Relaxed structures: Ta2ReS5Se

Sheets with different numbers of (001) layers were taken from layered Ta2ReS5Se, stacked as in the bulk. Indices refer to the conventional cell of the ordered crystal (Cm). Each sheet stands free in vacuum, and its atoms and in-plane lattice relaxed.

A sheet of Ta2ReS5Se (Cm), 1 layer, relaxed in r2SCAN+D3(BJ):
9
Lattice="5.6556 -0.0004 0 -2.8092 4.9087 0 0 0 16.311" pbc="T T F"
Se 1.411 2.433 6.524
S 4.227 0.722 6.695
S -1.473 4.027 6.695
Ta 2.325 0.735 8.24
Ta -0.517 2.384 8.24
Re 2.351 4.053 8.23
S 1.413 2.437 9.741
S 4.228 0.716 9.788
S -1.478 4.026 9.788

A sheet of Ta2ReS5Se (Cm), 1 layer, relaxed in rVV10:
9
Lattice="5.7263 -0.0009 0 -2.8447 4.9698 0 0 0 16.311" pbc="T T F"
Se 1.428 2.461 6.489
S 4.278 0.732 6.672
S -1.489 4.077 6.672
Ta 2.355 0.744 8.242
Ta -0.524 2.414 8.242
Re 2.38 4.103 8.23
S 4.28 0.726 9.813
S 1.43 2.465 9.764
S -1.495 4.076 9.813

A sheet of Ta2ReS5Se (Cm), 2 layers, relaxed in r2SCAN+D3(BJ):
18
Lattice="5.6509 -0.001 0 -2.8073 4.9043 0 0 0 22.5226" pbc="T T F"
Se 1.411 2.434 6.541
S 4.225 0.718 6.71
S -1.475 4.024 6.71
Ta 2.325 0.736 8.256
Ta -0.516 2.383 8.256
Re 2.348 4.048 8.257
S 4.222 0.721 9.801
S 1.41 2.431 9.759
S -1.471 4.022 9.801
Se 2.313 3.988 12.727
S 2.245 0.682 12.888
S -0.523 2.287 12.888
Re 0.41 0.708 14.416
Ta 3.231 2.296 14.434
Ta 0.388 3.945 14.434
S 2.319 3.998 15.939
S 2.233 0.68 15.984
S -0.519 2.276 15.984

A sheet of Ta2ReS5Se (Cm), 2 layers, relaxed in rVV10:
18
Lattice="5.7247 -0.0007 0 -2.8437 4.9685 0 0 0 22.5226" pbc="T T F"
Se 1.425 2.457 6.487
S 4.275 0.722 6.667
S -1.496 4.069 6.667
Ta 2.351 0.738 8.237
Ta -0.527 2.407 8.237
Re 2.375 4.095 8.239
S 4.271 0.726 9.807
S 1.423 2.453 9.763
S -1.491 4.068 9.807
Se 2.346 4.045 12.712
S 2.281 0.698 12.884
S -0.527 2.327 12.884
Re 0.42 0.724 14.436
Ta 3.278 2.333 14.456
Ta 0.397 4.004 14.456
S 2.268 0.696 16.029
S -0.522 2.315 16.029
S 2.352 4.056 15.982
